Relaxed structures: P63/mmc Co(0001) on P63mc CuI(0001)B

12 cells of Co(0001) on 4 of CuI(0001)B, with [01-10] along [11-20]; the film is strained by −1.3% and −1.3% in the plane and +1.4% along its normal. The learned potential PET-MAD placed the film on the substrate, for up to three pairs of terminations. DFT then relaxed up to 6 Å on each side of the interface, with the rest of the substrate held and the rest of the film rigid, and the same atoms of each slab alone.

The interface (72 Co, 28 Cu and 28 I atoms), relaxed in r2SCAN+rVV10:
128
Lattice="8.4318 0 0 4.2159 7.3022 0 0 0 50.4" pbc="T T F"
I 6.342 1.412 7.132
Cu 6.3 1.757 9.553
I 10.525 6.576 10.5
I 6.313 6.714 10.526
I 4.255 2.998 10.62
I 8.364 2.994 10.618
Cu 2.092 1.886 11.515
Cu 4.23 5.512 11.505
Cu 8.395 5.503 11.508
Cu 6.322 5.991 13.017
Cu 10.542 6.076 13.011
Cu 4.191 2.332 13.08
Cu 8.457 2.336 13.08
I 2.108 1.217 14.185
I 6.324 1.217 14.185
I 4.216 4.868 14.185
I 8.432 4.868 14.185
Cu 2.108 1.217 16.768
Cu 6.324 1.217 16.768
Cu 4.216 4.868 16.768
Cu 8.432 4.868 16.768
I 4.216 2.434 17.667
I 8.432 2.434 17.667
I 6.324 6.085 17.667
I 10.54 6.085 17.667
Cu 4.216 2.434 20.25
Cu 8.432 2.434 20.25
Cu 6.324 6.085 20.25
Cu 10.54 6.085 20.25
I 2.108 1.217 21.149
I 6.324 1.217 21.149
I 4.216 4.868 21.149
I 8.432 4.868 21.149
Cu 2.108 1.217 23.732
Cu 6.324 1.217 23.732
Cu 4.216 4.868 23.732
Cu 8.432 4.868 23.732
I 4.216 2.434 24.631
I 8.432 2.434 24.631
I 6.324 6.085 24.631
I 10.54 6.085 24.631
Cu 4.246 2.44 27.227
Cu 8.411 2.448 27.227
Cu 6.318 6.057 27.227
Cu 10.543 6.082 27.162
I 2.114 1.219 28.021
I 6.332 1.157 28.08
I 4.171 4.893 28.079
I 8.481 4.898 28.069
I 4.381 2.481 30.918
I 8.338 2.562 30.914
I 6.293 5.946 30.913
Cu 2.119 1.228 31.009
Cu 5.749 0.082 31.055
Cu 9.733 4.943 31.062
Cu 3.529 5.963 31.06
Co 2.815 0.005 33.195
Co 4.945 1.228 33.187
Co 9.144 1.243 33.196
Co 2.834 2.449 33.197
Co 7.046 2.441 33.226
Co 4.919 3.669 33.227
Co 9.145 3.68 33.194
Co 7.047 4.892 33.226
Co 11.227 4.886 33.174
Co 4.922 6.092 33.192
Co 9.165 6.124 33.171
Co 11.269 7.291 33.169
Co 1.417 0.017 35.134
Co 5.638 0.019 35.133
Co 3.526 1.226 35.131
Co 7.739 1.22 35.142
Co 1.424 2.446 35.133
Co 5.636 2.448 35.148
Co 3.52 3.672 35.142
Co 5.637 4.88 35.149
Co 9.845 4.879 35.136
Co 3.533 6.096 35.134
Co 7.756 6.102 35.141
Co 7.743 3.665 35.151
Co 2.821 0.017 37.207
Co 7.039 0.018 37.211
Co 0.715 1.238 37.205
Co 4.929 1.236 37.207
Co 2.825 2.452 37.206
Co 7.041 2.452 37.213
Co 4.929 3.669 37.211
Co 9.15 3.67 37.21
Co 2.822 4.889 37.21
Co 7.04 4.889 37.21
Co 4.93 6.105 37.209
Co 9.148 6.104 37.211
Co 1.421 0.013 39.184
Co 5.637 0.013 39.184
Co 3.529 1.23 39.184
Co 7.745 1.23 39.184
Co 1.421 2.447 39.184
Co 5.637 2.447 39.184
Co 3.529 3.664 39.184
Co 7.745 3.664 39.184
Co 5.637 4.881 39.184
Co 9.853 4.881 39.184
Co 3.529 6.098 39.184
Co 7.745 6.098 39.184
Co 2.826 0.013 41.214
Co 7.042 0.013 41.214
Co 0.718 1.23 41.214
Co 4.934 1.23 41.214
Co 2.826 2.447 41.214
Co 7.042 2.447 41.214
Co 4.934 3.664 41.214
Co 9.15 3.664 41.214
Co 2.826 4.881 41.214
Co 7.042 4.881 41.214
Co 4.934 6.098 41.214
Co 9.15 6.098 41.214
Co 1.421 0.013 43.244
Co 5.637 0.013 43.244
Co 3.529 1.23 43.244
Co 7.745 1.23 43.244
Co 1.421 2.447 43.244
Co 5.637 2.447 43.244
Co 3.529 3.664 43.244
Co 7.745 3.664 43.244
Co 5.637 4.881 43.244
Co 9.853 4.881 43.244
Co 3.529 6.098 43.244
Co 7.745 6.098 43.244

The slab of P63mc CuI(0001)B alone (28 Cu and 28 I atoms), relaxed in r2SCAN+rVV10:
56
Lattice="8.4318 0 0 4.2159 7.3022 0 0 0 38.4" pbc="T T F"
I 6.342 1.412 6.884
Cu 6.3 1.757 9.305
I 10.525 6.576 10.252
I 6.313 6.714 10.278
I 4.255 2.998 10.372
I 8.364 2.994 10.37
Cu 2.092 1.886 11.267
Cu 4.23 5.512 11.257
Cu 8.395 5.503 11.26
Cu 4.191 2.332 12.832
Cu 8.457 2.336 12.832
Cu 6.322 5.991 12.769
Cu 10.542 6.076 12.763
I 2.108 1.217 13.937
I 6.324 1.217 13.937
I 4.216 4.868 13.937
I 8.432 4.868 13.937
Cu 2.108 1.217 16.52
Cu 6.324 1.217 16.52
Cu 4.216 4.868 16.52
Cu 8.432 4.868 16.52
I 4.216 2.434 17.419
I 8.432 2.434 17.419
I 6.324 6.085 17.419
I 10.54 6.085 17.419
Cu 4.216 2.434 20.002
Cu 8.432 2.434 20.002
Cu 6.324 6.085 20.002
Cu 10.54 6.085 20.002
I 2.108 1.217 20.901
I 6.324 1.217 20.901
I 4.216 4.868 20.901
I 8.432 4.868 20.901
Cu 2.108 1.217 23.484
Cu 6.324 1.217 23.484
Cu 4.216 4.868 23.484
Cu 8.432 4.868 23.484
I 4.216 2.434 24.383
I 8.432 2.434 24.383
I 6.324 6.085 24.383
I 10.54 6.085 24.383
Cu 4.151 2.39 26.944
Cu 8.493 2.388 26.946
Cu 6.326 6.147 26.946
I 4.298 4.815 27.843
I 2.107 1.207 27.904
I 6.323 1.327 27.863
I 8.347 4.815 27.851
Cu 10.54 6.09 27.985
Cu 6.33 0.266 30.204
Cu 3.4 5.322 30.193
Cu 9.247 5.336 30.195
Cu 2.107 1.197 30.482
I 0.064 0.006 31.516
I 4.164 0.025 31.515
I 2.099 3.569 31.503

The strained slab of P63/mmc Co(0001) alone (72 Co atoms), relaxed in r2SCAN+rVV10:
72
Lattice="8.4318 0 0 4.2159 7.3022 0 0 0 24" pbc="T T F"
Co 2.819 0.027 7.004
Co 7.035 0.027 7.004
Co 4.927 1.244 7.004
Co 9.143 1.244 7.004
Co 2.819 2.461 7.004
Co 7.035 2.461 7.004
Co 4.927 3.678 7.004
Co 9.143 3.678 7.004
Co 7.035 4.895 7.004
Co 11.251 4.895 7.004
Co 4.927 6.112 7.004
Co 9.143 6.112 7.004
Co 1.416 0.023 8.946
Co 5.632 0.023 8.946
Co 3.524 1.24 8.946
Co 7.74 1.24 8.946
Co 5.632 2.457 8.946
Co 9.848 2.457 8.946
Co 3.524 3.674 8.946
Co 7.74 3.674 8.946
Co 5.632 4.891 8.946
Co 9.848 4.891 8.946
Co 7.74 6.108 8.946
Co 11.956 6.108 8.946
Co 2.821 0.023 11.027
Co 7.037 0.023 11.027
Co 4.929 1.24 11.027
Co 9.145 1.24 11.027
Co 2.821 2.457 11.027
Co 7.037 2.457 11.027
Co 4.929 3.674 11.027
Co 9.145 3.674 11.027
Co 7.037 4.891 11.027
Co 11.253 4.891 11.027
Co 4.929 6.108 11.027
Co 9.145 6.108 11.027
Co 1.42 0.017 13.015
Co 5.636 0.017 13.015
Co 3.528 1.234 13.015
Co 7.744 1.234 13.015
Co 1.42 2.451 13.015
Co 5.636 2.451 13.015
Co 3.528 3.668 13.015
Co 7.744 3.668 13.015
Co 5.636 4.885 13.015
Co 9.852 4.885 13.015
Co 3.528 6.102 13.015
Co 7.744 6.102 13.015
Co 2.825 0.017 15.045
Co 7.041 0.017 15.045
Co 0.717 1.234 15.045
Co 4.933 1.234 15.045
Co 2.825 2.451 15.045
Co 7.041 2.451 15.045
Co 4.933 3.668 15.045
Co 9.149 3.668 15.045
Co 2.825 4.885 15.045
Co 7.041 4.885 15.045
Co 4.933 6.102 15.045
Co 9.149 6.102 15.045
Co 1.42 0.017 17.075
Co 5.636 0.017 17.075
Co 3.528 1.234 17.075
Co 7.744 1.234 17.075
Co 1.42 2.451 17.075
Co 5.636 2.451 17.075
Co 3.528 3.668 17.075
Co 7.744 3.668 17.075
Co 5.636 4.885 17.075
Co 9.852 4.885 17.075
Co 3.528 6.102 17.075
Co 7.744 6.102 17.075
